Relaxed structures from a DFT study of gaseous SbHF; name: fluorohydridoantimony

They can include metastable forms and fragments. An ion may have rearranged or come apart. Learned potentials proposed many of the starting structures.

The neutral form of SbHF (1 F, 1 H and 1 Sb atoms, doublet), relaxed in ωB97X-D3(BJ):
3
pbc="F F F"
Sb -0.675 0.424 -0.243
H -0.548 -1.143 0.429
F 1.223 0.719 -0.186

The cation of SbHF (1 F, 1 H and 1 Sb atoms, charge +1, singlet), relaxed in ωB97X-D3(BJ):
3
pbc="F F F"
Sb -0.684 0.389 -0.214
H -0.441 -1.165 0.446
F 1.125 0.776 -0.232

The anion of SbHF (1 F, 1 H and 1 Sb atoms, charge -1, singlet), relaxed in ωB97X-D3(BJ):
3
pbc="F F F"
Sb -0.687 0.475 -0.212
H -0.628 -1.141 0.392
F 1.315 0.666 -0.18
